Relaxed surfaces of Ba4Be3Si20 (Pm-3n)

Miller indices refer to the conventional cell with roughly a = 10.2 Å. A slab's termination, or an adsorbate's site, needn't be the most stable one. Unless it was free, the lattice is the bulk crystal's, which may come from another functional.

A (111) slab (16 Ba, 12 Be and 80 Si atoms), relaxed in r2SCAN with the first 45 atoms held:
108
Lattice="14.5323 0 0 7.2661 12.5853 0 0 0 28.2985" pbc="T T F"
Si 2.68 1.548 12.277
Si 11.852 1.548 12.277
Si 13.652 3.133 12.321
Si 7.266 9.49 12.277
Si 19.525 10.257 12.321
Si 10.419 11.781 12.321
Be 12.716 5.244 12.666
Ba 16.349 5.244 12.666
Ba 10.899 8.39 12.666
Be 18.165 8.39 12.666
Be 12.716 11.537 12.666
Ba 16.349 11.537 12.666
Si 6.386 1.062 13.011
Si 10.419 5 13.011
Si 4.993 6.524 13.011
Si 4.586 2.648 13.055
Si 9.947 2.648 13.055
Si 7.266 7.29 13.055
Si 15.412 2.117 13.758
Si 14.532 8.39 13.833
Si 8.66 10.765 13.758
Si 19.525 12.289 13.758
Ba 7.266 4.195 14.149
Si 0 0 14.466
Si 13.652 6.273 14.541
Si 16.806 8.687 14.541
Si 13.139 10.211 14.541
Si 7.266 1.1 15.244
Si 4.586 5.743 15.244
Si 9.947 5.743 15.244
Si 9.54 1.867 15.287
Si 4.113 3.39 15.287
Si 8.146 7.328 15.287
Ba 3.633 0 15.632
Be 10.899 0 15.632
Be 1.817 3.146 15.632
Ba 12.716 3.146 15.632
Ba 5.45 9.439 15.632
Be 9.083 9.439 15.632
Si 15.412 5.257 15.978
Si 11.852 6.843 16.021
Si 17.213 6.843 16.021
Si 11.379 9.195 15.978
Si 16.806 10.719 15.978
Si 14.532 11.485 16.021
Ba 14.532 8.39 8.134
Si 0 0 8.207
Si 2.267 0.376 8.595
Si 13.073 1.775 8.595
Si 6.458 10.434 8.595
Si 14.639 5.335 9.448
Si 16.831 6.098 9.424
Si 11.398 7.545 9.424
Si 11.833 9.826 9.448
Si 17.125 10.01 9.448
Si 15.368 11.527 9.424
Ba 5.421 0.907 9.68
Ba 11.036 4.241 9.68
Ba 5.341 7.437 9.68
Be 9.087 0.828 10.033
Si 11.371 0.785 10.01
Si 2.26 2.345 10.01
Si 14.505 3.084 10.035
Be 3.44 4.301 10.033
Be 9.271 7.456 10.033
Si 8.167 9.455 10.01
Si 19.141 11.02 10.035
Si 9.951 11.067 10.035
Si 7.266 4.195 10.584
Si 13.165 6.587 10.8
Si 16.777 8.107 10.8
Si 13.655 10.476 10.8
Ba 0 0 11.257
Si 14.532 8.39 11.508
Si 8.099 2.133 11.585
Si 5.064 4.505 11.585
Si 8.636 5.948 11.585
Si 5.897 2.436 16.712
Si 9.474 3.889 16.712
Si 6.428 6.26 16.712
Si 0 0 16.835
Ba 14.532 8.39 17.051
Si 12.286 0.305 17.525
Si 1.387 1.793 17.525
Si 8.125 10.487 17.525
Si 7.266 4.195 17.706
Be 5.278 0.928 18.273
Be 11.089 4.107 18.273
Si 14.556 5.318 18.269
Si 12.276 6.06 18.293
Be 5.431 7.55 18.273
Si 17.679 7.601 18.293
Si 11.86 9.906 18.269
Si 17.181 9.947 18.269
Si 13.642 11.509 18.293
Ba 9.14 0.976 18.576
Ba 3.542 4.182 18.576
Ba 9.117 7.427 18.576
Si 14.335 3.04 18.697
Si 19.264 10.895 18.697
Si 9.997 11.236 18.697
Si 3.151 0.859 18.902
Si 12.213 2.299 18.902
Si 6.435 9.427 18.902
Si 15.989 6.607 19.722
Si 12.26 8.02 19.722
Si 15.348 10.543 19.722
Si 14.532 8.39 20.107

A (111) slab (16 Ba, 12 Be and 80 Si atoms), relaxed in r2SCAN with the first 39 atoms held:
108
Lattice="14.5323 0 0 7.2661 12.5853 0 0 0 27.6655" pbc="T T F"
Si 14.532 5.295 12.352
Si 16.806 6.062 12.396
Si 11.379 7.586 12.396
Si 11.852 9.938 12.352
Si 17.213 9.938 12.352
Si 15.412 11.523 12.396
Ba 5.45 1.049 12.741
Be 9.083 1.049 12.741
Be 3.633 4.195 12.741
Ba 10.899 4.195 12.741
Ba 5.45 7.341 12.741
Be 9.083 7.341 12.741
Si 11.379 0.805 13.086
Si 2.274 2.329 13.086
Si 14.532 3.095 13.13
Si 8.146 9.452 13.086
Si 9.947 11.038 13.13
Si 19.118 11.038 13.13
Si 13.139 6.57 13.833
Si 16.806 8.094 13.833
Si 13.652 10.507 13.833
Si 7.266 4.195 13.908
Ba 0 0 14.224
Si 14.532 8.39 14.541
Si 8.146 2.078 14.616
Si 4.993 4.492 14.616
Si 8.66 6.016 14.616
Si 2.68 1.548 15.319
Si 11.852 1.548 15.319
Si 7.266 9.49 15.319
Si 13.652 3.133 15.362
Si 19.525 10.257 15.362
Si 10.419 11.781 15.362
Be 12.716 5.244 15.708
Ba 16.349 5.244 15.708
Ba 10.899 8.39 15.708
Be 18.165 8.39 15.708
Be 12.716 11.537 15.708
Ba 16.349 11.537 15.708
Ba 7.212 4.117 8.184
Si 14.531 8.358 8.286
Si 15.329 6.219 8.677
Si 12.27 8.748 8.652
Si 15.959 10.118 8.69
Si 13.787 1.194 9.18
Si 6.59 11.374 9.161
Si 7.264 1.122 9.291
Si 5.021 1.887 9.474
Si 6.375 7.404 9.538
Ba 10.607 0.05 9.598
Si 10.396 3.399 9.639
Si 9.953 5.622 9.582
Ba 1.938 3.222 9.65
Si 4.71 5.864 9.651
Ba 9.154 9.278 9.679
Be 12.578 3.066 9.892
Be 19.964 9.493 9.884
Be 3.888 0.112 10.064
Si 13.62 5.192 10.074
Si 17.172 6.833 10.098
Si 11.871 6.855 10.094
Si 17.695 9.177 10.083
Si 12.283 10.722 10.078
Si 14.556 11.488 10.093
Si 8.583 2.374 10.859
Si 5.017 3.878 10.878
Si 8.094 6.293 10.856
Si 0.14 0.028 11.023
Ba 14.535 8.394 11.333
Si 7.246 4.191 11.572
Si 2.351 0.322 11.681
Si 13.086 1.78 11.688
Si 6.408 10.484 11.686
Si 6.385 1.078 16.085
Si 4.558 2.711 16.134
Si 9.916 2.658 16.116
Si 10.389 5.007 16.105
Si 5.004 6.499 16.093
Si 7.271 7.262 16.117
Si 15.374 2.068 16.762
Si 8.654 10.826 16.792
Si 19.587 12.285 16.768
Si 14.549 8.381 16.911
Si 13.626 6.304 17.609
Si 16.803 8.696 17.606
Si 13.164 10.172 17.598
Si 0.009 0.008 17.743
Ba 7.209 4.138 17.707
Si 7.392 0.981 18.225
Si 3.936 3.48 18.281
Be 16.289 3.462 18.284
Si 9.609 1.911 18.392
Si 9.943 5.685 18.398
Si 4.6 5.793 18.389
Si 8.077 7.337 18.384
Be 9.276 9.292 18.354
Be 17.942 12.458 18.351
Ba 3.926 0.149 18.561
Ba 12.868 3.007 18.716
Si 17.006 6.669 18.738
Si 11.753 7.107 18.749
Ba 20.073 9.64 18.727
Si 14.858 11.37 18.689
Si 15.264 5.285 19.04
Si 11.4 9.313 19.014
Si 16.94 10.595 19.089
Si 9.941 3.808 19.844
Si 6.261 6.708 19.833

A (211) slab (24 Ba, 18 Be and 120 Si atoms), relaxed in r2SCAN with the first 54 atoms held:
162
Lattice="14.5323 0 0 0 17.7983 0 0 0 27.8773" pbc="T T F"
Si 11.379 4.795 12.095
Si 3.153 13.694 12.095
Ba 5.45 4.45 12.339
Be 9.083 4.45 12.339
Be 5.45 13.349 12.339
Ba 9.083 13.349 12.339
Si 7.266 1.094 12.39
Si 6.386 7.761 12.352
Si 7.266 9.993 12.39
Si 8.146 16.66 12.352
Si 2.68 7.027 12.838
Si 11.852 7.027 12.838
Si 2.68 15.926 12.838
Si 11.852 15.926 12.838
Si 13.139 3.358 13.111
Si 1.394 12.257 13.111
Si 4.993 1.138 13.157
Si 9.54 10.037 13.157
Si 8.146 6.324 13.368
Si 0.88 8.507 13.408
Si 6.386 15.224 13.368
Si 13.652 17.407 13.408
Si 2.274 4.795 13.619
Si 12.259 13.694 13.619
Si 8.66 2.575 13.665
Si 5.872 11.474 13.665
Si 4.586 7.805 13.938
Si 9.947 7.805 13.938
Si 4.586 16.704 13.938
Si 9.947 16.704 13.938
Ba 1.817 1.483 14.437
Be 12.716 1.483 14.437
Si 0 4.838 14.386
Si 13.652 7.071 14.424
Be 1.817 10.382 14.437
Ba 12.716 10.382 14.437
Si 0 13.738 14.386
Si 0.88 15.97 14.424
Si 10.419 1.138 14.681
Si 4.113 10.037 14.681
Si 4.993 2.575 15.189
Si 9.54 11.474 15.189
Ba 7.266 0 15.486
Si 7.266 3.283 15.486
Be 3.633 4.45 15.486
Ba 10.899 4.45 15.486
Si 7.266 5.616 15.486
Ba 7.266 8.899 15.486
Si 7.266 12.182 15.486
Ba 3.633 13.349 15.486
Be 10.899 13.349 15.486
Si 7.266 14.515 15.486
Si 4.993 6.324 15.782
Si 9.54 15.224 15.782
Si 10.366 1.685 8.085
Si 0.792 4.8 8.074
Si 4.167 10.584 8.085
Si 13.74 13.7 8.074
Ba 1.923 1.597 8.341
Si 14.464 6.981 8.29
Ba 12.609 10.496 8.341
Si 0.069 15.88 8.29
Be 12.536 1.492 8.455
Be 1.996 10.392 8.455
Si 9.947 3.739 8.939
Si 4.585 12.638 8.939
Si 12.227 7.176 9.01
Si 2.306 16.075 9.01
Si 8.755 0.445 9.13
Si 13.604 3.408 9.09
Si 4.737 4.042 9.052
Si 5.778 9.344 9.13
Si 0.928 12.307 9.09
Si 9.795 12.941 9.052
Si 6.384 5.54 9.277
Si 8.148 14.439 9.277
Si 1.399 8.44 9.451
Si 13.134 17.34 9.451
Si 4.951 1.851 9.574
Si 2.632 4.877 9.649
Si 9.582 10.75 9.574
Si 11.9 13.776 9.649
Si 11.815 4.881 9.693
Si 2.718 13.78 9.693
Ba 8.927 7.535 9.9
Ba 5.605 16.434 9.9
Si 7.227 1.905 10.153
Si 8.072 4.128 10.238
Be 5.459 7.407 10.233
Si 7.305 10.805 10.153
Si 6.46 13.028 10.238
Be 9.073 16.307 10.233
Si 3.172 7.057 10.436
Si 11.36 15.956 10.436
Si 12.278 8.547 11.052
Si 2.254 17.446 11.052
Si 14.481 2.664 11.246
Si 0.051 11.563 11.246
Si 14.511 0.316 11.282
Ba 14.518 5.915 11.273
Si 0.021 9.215 11.282
Ba 0.014 14.814 11.273
Ba 10.978 1.412 11.444
Be 3.573 1.532 11.388
Ba 3.554 10.311 11.444
Be 10.959 10.432 11.388
Si 2.223 3.4 11.555
Si 12.309 12.299 11.555
Si 10.433 7.782 16.262
Si 4.099 16.681 16.262
Be 12.715 7.402 16.528
Be 1.818 16.301 16.528
Si 13.664 1.82 16.574
Si 0.013 4.001 16.582
Ba 1.808 7.511 16.585
Si 0.868 10.719 16.574
Si 14.519 12.901 16.582
Ba 12.724 16.411 16.585
Si 4.596 1.102 17.049
Si 9.936 10.001 17.049
Si 9.95 1.091 17.062
Si 4.582 9.99 17.062
Si 8.659 6.395 17.29
Si 5.873 15.294 17.29
Si 2.284 3.999 17.361
Si 12.248 12.898 17.361
Si 0.908 0.399 17.602
Si 8.173 2.568 17.627
Si 13.624 9.299 17.602
Si 6.36 11.467 17.627
Si 13.111 5.458 17.821
Si 5.117 7.74 17.785
Si 1.422 14.357 17.821
Si 9.416 16.639 17.785
Si 2.703 1.829 18.232
Si 11.869 1.864 18.193
Si 11.829 10.729 18.232
Si 2.664 10.763 18.193
Be 9.335 4.463 18.267
Be 5.197 13.362 18.267
Si 6.43 1.152 18.649
Ba 5.448 4.368 18.597
Si 8.103 10.051 18.649
Ba 9.085 13.267 18.597
Si 7.326 7.763 18.749
Si 7.207 16.662 18.749
Si 11.415 4.132 18.891
Si 3.117 13.032 18.891
Si 0.256 6.313 19.214
Si 14.276 15.212 19.214
Si 2.339 5.429 19.283
Be 3.518 7.307 19.275
Si 12.193 14.328 19.283
Be 11.015 16.206 19.275
Ba 11.062 7.656 19.484
Ba 3.471 16.555 19.484
Si 0.034 8.529 19.672
Si 14.499 17.428 19.672
Si 12.218 0.143 19.753
Si 2.314 9.042 19.753
Ba 14.496 2.886 19.858
Ba 0.036 11.785 19.858

A (110) slab (16 Ba, 12 Be and 80 Si atoms), relaxed in r2SCAN with the first 40 atoms held:
108
Lattice="10.2759 0 0 0 14.5323 0 0 0 29.8753" pbc="T T F"
Ba 5.138 0 12.893
Si 3.243 2.68 12.893
Si 7.033 2.68 12.893
Si 1.895 4.586 12.893
Si 8.381 4.586 12.893
Ba 0 7.266 12.893
Si 1.895 9.947 12.893
Si 8.381 9.947 12.893
Si 3.243 11.852 12.893
Si 7.033 11.852 12.893
Si 3.215 8.146 13.772
Si 7.061 8.146 13.772
Si 1.923 13.652 13.772
Si 8.353 13.652 13.772
Si 0 10.419 14.286
Si 5.138 11.379 14.286
Ba 0 1.817 14.709
Ba 5.138 5.45 14.709
Be 5.138 9.083 14.709
Be 0 12.716 14.709
Si 3.894 2.274 15.166
Si 6.382 2.274 15.166
Si 1.244 4.993 15.166
Si 9.032 4.993 15.166
Si 3.243 0 15.573
Si 7.033 0 15.573
Si 1.895 7.266 15.573
Si 8.381 7.266 15.573
Si 0 8.66 16.046
Si 5.138 13.139 16.046
Be 2.569 3.633 16.526
Be 7.707 3.633 16.526
Ba 2.569 10.899 16.526
Ba 7.707 10.899 16.526
Si 5.138 8.66 17.005
Si 0 13.139 17.005
Si 1.895 0 17.478
Si 8.381 0 17.478
Si 3.243 7.266 17.478
Si 7.033 7.266 17.478
Si 3.984 9.575 8.065
Si 6.292 9.575 8.065
Si 1.154 12.224 8.065
Si 9.122 12.224 8.065
Si 3.537 7.405 8.543
Si 6.739 7.405 8.543
Si 1.601 14.393 8.543
Si 8.675 14.393 8.543
Si 0 1.47 8.84
Si 5.138 5.796 8.84
Ba 2.569 3.633 9.168
Ba 7.707 3.633 9.168
Be 2.569 10.899 9.206
Be 7.707 10.899 9.206
Si 5.138 1.515 9.748
Si 0 5.751 9.748
Si 3.291 0.03 10.15
Si 6.985 0.03 10.15
Si 1.847 7.236 10.15
Si 8.429 7.236 10.15
Si 1.224 9.528 10.566
Si 9.052 9.528 10.566
Si 3.914 12.27 10.566
Si 6.362 12.27 10.566
Ba 5.138 9.073 11.138
Ba 0 12.725 11.138
Be 0 1.788 11.155
Be 5.138 5.479 11.155
Si 5.138 3.171 11.532
Si 0 4.096 11.532
Si 1.958 0.873 12.008
Si 8.318 0.873 12.008
Si 3.18 6.393 12.008
Si 7.096 6.393 12.008
Si 1.235 2.243 17.92
Si 9.041 2.243 17.92
Si 3.903 5.023 17.92
Si 6.373 5.023 17.92
Be 0 9.082 18.299
Be 5.138 12.716 18.299
Ba 5.138 1.824 18.352
Ba 0 5.442 18.352
Si 5.138 10.411 18.717
Si 0 11.387 18.717
Si 1.948 8.151 19.243
Si 8.328 8.151 19.243
Si 3.19 13.647 19.243
Si 7.086 13.647 19.243
Si 3.245 9.965 20.079
Si 7.031 9.965 20.079
Si 1.893 11.834 20.079
Si 8.383 11.834 20.079
Si 1.89 2.664 20.201
Si 8.385 2.664 20.201
Si 3.248 4.602 20.201
Si 7.028 4.602 20.201
Ba 5.138 7.381 20.615
Ba 0 14.417 20.615
Si 3.191 0.784 20.997
Si 7.085 0.784 20.997
Si 1.947 6.482 20.997
Si 8.329 6.482 20.997
Si 0 3.504 21.323
Si 5.138 3.762 21.323
Be 5.138 1.592 21.541
Be 0 5.674 21.541
Ba 0 9.258 21.566
Ba 5.138 12.54 21.566

A (100) slab (8 Ba, 6 Be and 40 Si atoms), relaxed in r2SCAN with the first 21 atoms held:
54
Lattice="10.2759 0 0 0 10.2759 0 0 0 24.8316" pbc="T T F"
Si 0 3.215 10.549
Si 0 7.061 10.549
Ba 0 0 11.794
Si 3.215 1.244 11.794
Si 7.061 1.244 11.794
Be 5.138 2.569 11.794
Ba 2.569 5.138 11.794
Ba 7.707 5.138 11.794
Be 5.138 7.707 11.794
Si 3.215 9.032 11.794
Si 7.061 9.032 11.794
Si 0 3.215 13.038
Si 0 7.061 13.038
Si 1.895 1.895 13.689
Si 8.381 1.895 13.689
Si 5.138 3.894 13.716
Si 5.138 6.382 13.716
Si 1.895 8.381 13.689
Si 8.381 8.381 13.689
Ba 5.138 0 14.363
Be 0 5.138 14.363
Si 1.941 5.138 8.484
Si 8.334 5.138 8.484
Si 3.254 3.305 8.649
Si 7.022 3.305 8.649
Si 3.254 6.971 8.649
Si 7.022 6.971 8.649
Si 1.152 0 8.684
Si 9.124 0 8.684
Ba 5.138 0 9.065
Be 0 5.138 9.418
Si 1.902 1.889 9.886
Si 8.374 1.889 9.886
Si 5.138 3.895 9.858
Si 5.138 6.381 9.858
Si 1.902 8.387 9.886
Si 8.374 8.387 9.886
Si 1.24 0 15.048
Si 9.036 0 15.048
Si 3.272 3.266 15.069
Si 7.004 3.266 15.069
Si 3.272 7.01 15.069
Si 7.004 7.01 15.069
Si 1.949 5.138 15.675
Si 8.327 5.138 15.675
Ba 0 2.764 16.636
Ba 0 7.512 16.636
Be 2.79 0 16.745
Be 7.486 0 16.745
Si 3.972 1.845 16.877
Si 6.304 1.845 16.877
Si 3.972 8.431 16.877
Si 6.304 8.431 16.877
Ba 5.138 5.138 17.135

A (210) slab (24 Ba, 18 Be and 120 Si atoms), relaxed in r2SCAN with the first 58 atoms held:
162
Lattice="10.2759 0 0 0 22.9775 0 0 0 29.317" pbc="T T F"
Si 3.894 22.118 12.226
Si 6.382 22.118 12.226
Si 1.895 7.138 12.496
Si 8.381 7.138 12.496
Ba 5.138 2.298 12.797
Si 3.215 5.152 12.761
Si 7.061 5.152 12.761
Be 0 13.787 12.797
Si 0 18.057 12.811
Si 1.244 1.72 13.086
Si 9.032 1.72 13.086
Si 3.243 8.946 13.098
Si 7.033 8.946 13.098
Si 1.923 12.602 13.389
Si 8.353 12.602 13.389
Si 5.138 14.921 13.621
Si 1.895 19.23 13.701
Si 8.381 19.23 13.701
Be 2.569 0 13.946
Be 7.707 0 13.946
Be 5.138 5.744 13.946
Ba 5.138 11.489 13.946
Si 0 15.831 13.924
Be 5.138 17.233 13.946
Si 0 7.146 13.967
Si 1.895 3.748 14.191
Si 8.381 3.748 14.191
Si 5.138 8.056 14.271
Si 1.923 10.376 14.502
Si 8.353 10.376 14.502
Si 3.243 14.032 14.793
Si 7.033 14.032 14.793
Si 1.244 21.258 14.805
Si 9.032 21.258 14.805
Si 0 4.921 15.08
Be 0 9.191 15.095
Si 3.215 17.826 15.13
Si 7.061 17.826 15.13
Ba 5.138 20.68 15.095
Si 1.895 15.839 15.396
Si 8.381 15.839 15.396
Si 3.894 0.86 15.665
Si 6.382 0.86 15.665
Si 3.243 3.145 15.998
Si 7.033 3.145 15.998
Si 5.138 4.617 15.99
Ba 0 1.149 16.243
Ba 2.569 6.893 16.243
Ba 7.707 6.893 16.243
Ba 0 12.638 16.243
Ba 0 18.382 16.243
Si 5.138 9.169 16.496
Si 3.243 10.641 16.489
Si 7.033 10.641 16.489
Si 3.894 12.927 16.821
Si 6.382 12.927 16.821
Si 1.895 20.925 17.091
Si 8.381 20.925 17.091
Ba 5.138 11.848 8.334
Si 2.032 16.275 8.256
Si 8.244 16.275 8.256
Si 3.253 14.429 8.395
Si 7.023 14.429 8.395
Ba 5.138 20.887 8.501
Be 0 22.886 8.519
Si 0 4.324 8.584
Si 3.2 18.188 8.584
Si 7.075 18.188 8.584
Si 1.145 10.888 8.677
Si 9.131 10.888 8.677
Si 1.845 21.801 8.919
Si 8.431 21.801 8.919
Si 1.935 5.502 9.034
Si 8.341 5.502 9.034
Si 0 2.05 9.245
Si 5.138 1.319 9.312
Si 0 16.337 9.369
Si 1.819 12.975 9.538
Si 8.457 12.975 9.538
Be 5.138 15.043 9.475
Be 2.304 9.307 9.606
Be 7.972 9.307 9.606
Si 5.138 17.379 9.654
Be 5.138 3.384 9.831
Si 1.907 19.646 9.899
Si 8.369 19.646 9.899
Si 3.252 0.225 10.213
Si 7.024 0.225 10.213
Si 1.23 7.441 10.182
Si 9.046 7.441 10.182
Ba 5.138 6.785 10.331
Si 3.144 4.077 10.533
Si 7.132 4.077 10.533
Si 0 14.145 10.491
Be 0 18.389 10.486
Si 1.865 2.046 10.754
Si 8.411 2.046 10.754
Si 3.888 10.043 11.05
Si 6.388 10.043 11.05
Si 3.216 12.342 11.361
Si 7.06 12.342 11.361
Si 5.138 13.798 11.45
Ba 2.626 16.151 11.505
Ba 7.65 16.151 11.505
Ba 0 4.628 11.687
Ba 0 21.725 11.734
Ba 0 10.277 11.809
Si 5.138 18.424 11.915
Si 3.265 19.868 11.866
Si 7.011 19.868 11.866
Be 0 4.573 17.373
Si 0 8.785 17.357
Si 3.178 18.929 17.351
Si 7.098 18.929 17.351
Ba 5.138 16.182 17.492
Si 1.252 15.507 17.706
Si 9.024 15.507 17.706
Si 3.247 22.727 17.667
Si 7.029 22.727 17.667
Si 1.933 3.419 17.999
Si 8.343 3.419 17.999
Si 5.138 5.664 18.24
Si 1.869 9.924 18.256
Si 8.407 9.924 18.256
Be 5.138 7.924 18.388
Be 5.138 19.518 18.416
Si 0 6.625 18.483
Ba 5.138 2.185 18.587
Be 2.541 13.687 18.59
Be 7.735 13.687 18.59
Si 0 20.939 18.585
Si 5.138 21.8 18.744
Si 1.85 17.526 18.87
Si 8.426 17.526 18.87
Si 1.952 1.211 19.097
Si 8.324 1.211 19.097
Be 0 0.126 19.288
Si 1.166 11.945 19.308
Si 9.11 11.945 19.308
Si 3.248 4.805 19.478
Si 7.028 4.805 19.478
Si 3.224 8.432 19.459
Si 7.052 8.432 19.459
Ba 5.138 11.214 19.624
Si 0 18.787 19.78
Si 1.864 6.635 20.002
Si 8.412 6.635 20.002
Si 3.973 14.58 20.15
Si 6.303 14.58 20.15
Si 3.423 16.779 20.429
Si 6.853 16.779 20.429
Si 5.138 18.294 20.424
Ba 0 14.739 20.634
Ba 2.745 20.658 20.702
Ba 7.531 20.658 20.702
Ba 0 3.947 20.758
Ba 0 9.074 20.891
Si 5.138 22.831 21.022
Si 3.166 1.255 21.168
Si 7.11 1.255 21.168
Si 3.979 3.462 21.315
Si 6.296 3.462 21.315
